Relaxed surfaces of Cu3Au (Pm-3m)

Miller indices refer to the conventional cell with roughly a = 3.7 Å. A slab's termination, or an adsorbate's site, needn't be the most stable one. Unless it was free, the lattice is the bulk crystal's, which may come from another functional.

A (111) slab (7 Au and 21 Cu atoms), relaxed in r2SCAN:
28
Lattice="5.2812 0 0 2.6406 4.5737 0 0 0 27.1563" pbc="T T F"
Au 5.281 3.049 7.071
Cu 1.278 0.738 7.163
Cu 4.003 0.738 7.163
Cu 2.641 3.098 7.163
Au 2.641 1.525 9.285
Cu 5.281 1.527 9.267
Cu 3.963 3.81 9.267
Cu 6.6 3.81 9.267
Au 0 0 11.421
Cu 3.965 2.289 11.42
Cu 6.597 2.289 11.42
Cu 5.281 4.569 11.42
Cu 1.32 0.762 13.578
Cu 3.961 0.762 13.578
Cu 2.641 3.049 13.578
Au 5.281 3.049 13.578
Au 2.641 1.525 15.735
Cu 5.281 1.53 15.736
Cu 3.965 3.809 15.736
Cu 6.597 3.809 15.736
Au 0 0 17.871
Cu 3.963 2.288 17.89
Cu 6.6 2.288 17.89
Cu 5.281 4.572 17.89
Cu 1.363 0.787 19.993
Cu 3.919 0.787 19.993
Cu 2.641 3 19.993
Au 5.281 3.049 20.085

A (221) slab (18 Au and 54 Cu atoms), relaxed in r2SCAN:
72
Lattice="5.2812 0 0 0 15.8437 0 0 0 25.4232" pbc="T T F"
Au 2.641 14.924 7.204
Cu 0 14.895 7.262
Cu 1.353 12.753 7.845
Cu 3.928 12.753 7.845
Cu 1.231 4.723 7.914
Cu 4.051 4.723 7.914
Au 2.641 2.58 8.274
Au 0 10.579 8.325
Cu 0 2.622 8.377
Cu 2.641 10.644 8.402
Cu 1.306 0.464 8.966
Cu 3.975 0.464 8.966
Cu 1.276 8.404 8.986
Cu 4.005 8.404 8.986
Au 2.641 6.235 9.446
Cu 0 6.243 9.488
Au 0 14.106 9.699
Cu 2.641 14.119 9.684
Cu 1.344 3.945 10.23
Cu 3.938 3.945 10.23
Cu 1.323 11.893 10.26
Cu 3.959 11.893 10.26
Cu 2.641 1.743 10.844
Cu 0 9.693 10.828
Au 2.641 9.682 10.846
Au 0 1.749 10.874
Cu 1.324 7.457 11.41
Cu 3.958 7.457 11.41
Cu 1.327 15.426 11.53
Cu 3.954 15.426 11.53
Au 0 5.27 12.037
Cu 2.641 5.278 12.02
Cu 0 13.212 12.133
Au 2.641 13.219 12.141
Cu 1.32 3.081 12.712
Cu 3.961 3.081 12.712
Cu 1.32 11.003 12.712
Cu 3.961 11.003 12.712
Au 0 8.786 13.282
Cu 2.641 8.793 13.29
Cu 0 0.884 13.403
Au 2.641 0.892 13.386
Cu 1.314 6.579 13.894
Cu 3.968 6.579 13.894
Cu 1.317 14.549 14.014
Cu 3.964 14.549 14.014
Au 2.641 4.412 14.549
Cu 0 4.419 14.579
Au 0 12.323 14.577
Cu 2.641 12.312 14.596
Cu 1.297 2.216 15.193
Cu 3.984 2.216 15.193
Cu 1.318 10.112 15.163
Cu 3.963 10.112 15.163
Cu 0 7.886 15.739
Au 2.641 7.899 15.724
Cu 2.641 15.762 15.935
Au 0 15.77 15.977
Cu 1.365 13.602 16.437
Cu 3.916 13.602 16.437
Cu 1.334 5.697 16.457
Cu 3.947 5.697 16.457
Cu 2.641 3.54 17.046
Cu 0 11.361 17.021
Au 0 3.581 17.149
Au 2.641 11.426 17.099
Cu 1.41 1.438 17.509
Cu 3.871 1.438 17.509
Cu 1.287 9.252 17.578
Cu 3.994 9.252 17.578
Au 0 7.081 18.219
Cu 2.641 7.11 18.161

A (100) slab (4 Au and 12 Cu atoms), relaxed in r2SCAN with the first 8 atoms held:
16
Lattice="3.7344 0 0 0 3.7344 0 0 0 27.2904" pbc="T T F"
Au 0 0 10.844
Cu 1.867 1.867 10.844
Cu 1.867 0 12.712
Cu 0 1.867 12.712
Au 0 0 14.579
Cu 1.867 1.867 14.579
Cu 1.867 0 16.446
Cu 0 1.867 16.446
Au 0 0 7.114
Cu 1.867 1.867 7.229
Cu 1.867 0 8.974
Cu 0 1.867 8.974
Au 0 0 18.316
Cu 1.867 1.867 18.318
Cu 1.867 0 20.115
Cu 0 1.867 20.115

A (110) slab (12 Au and 36 Cu atoms), relaxed in r2SCAN:
48
Lattice="5.2812 0 0 0 7.4688 0 0 0 30.0637" pbc="T T F"
Cu 1.396 5.602 7.363
Cu 3.885 5.602 7.363
Au 0 0.074 8.37
Au 0 3.66 8.37
Cu 2.641 3.747 8.455
Cu 2.641 7.456 8.455
Cu 1.334 1.867 9.695
Cu 3.948 1.867 9.695
Cu 1.301 5.602 9.795
Cu 3.981 5.602 9.795
Cu 0 0.025 11.055
Au 2.641 0.019 11.086
Cu 0 3.709 11.055
Au 2.641 3.715 11.086
Cu 1.309 1.867 12.389
Cu 3.972 1.867 12.389
Cu 1.316 5.602 12.38
Cu 3.965 5.602 12.38
Cu 2.641 0 13.718
Au 0 3.738 13.707
Cu 2.641 3.735 13.718
Au 0 7.465 13.707
Cu 1.318 1.867 15.032
Cu 3.963 1.867 15.032
Cu 1.322 5.602 15.032
Cu 3.959 5.602 15.032
Cu 0 0 16.346
Cu 0 3.734 16.346
Au 2.641 0.004 16.357
Au 2.641 3.731 16.357
Cu 1.325 1.867 17.683
Cu 3.956 1.867 17.683
Cu 1.331 5.602 17.674
Cu 3.95 5.602 17.674
Au 0 3.754 18.978
Cu 2.641 3.76 19.009
Au 0 7.449 18.978
Cu 2.641 7.443 19.009
Cu 1.34 1.867 20.269
Cu 3.941 1.867 20.269
Cu 1.307 5.602 20.369
Cu 3.974 5.602 20.369
Cu 0 0.013 21.609
Cu 0 3.722 21.609
Au 2.641 3.809 21.693
Au 2.641 7.395 21.693
Cu 1.245 1.867 22.701
Cu 4.037 1.867 22.701
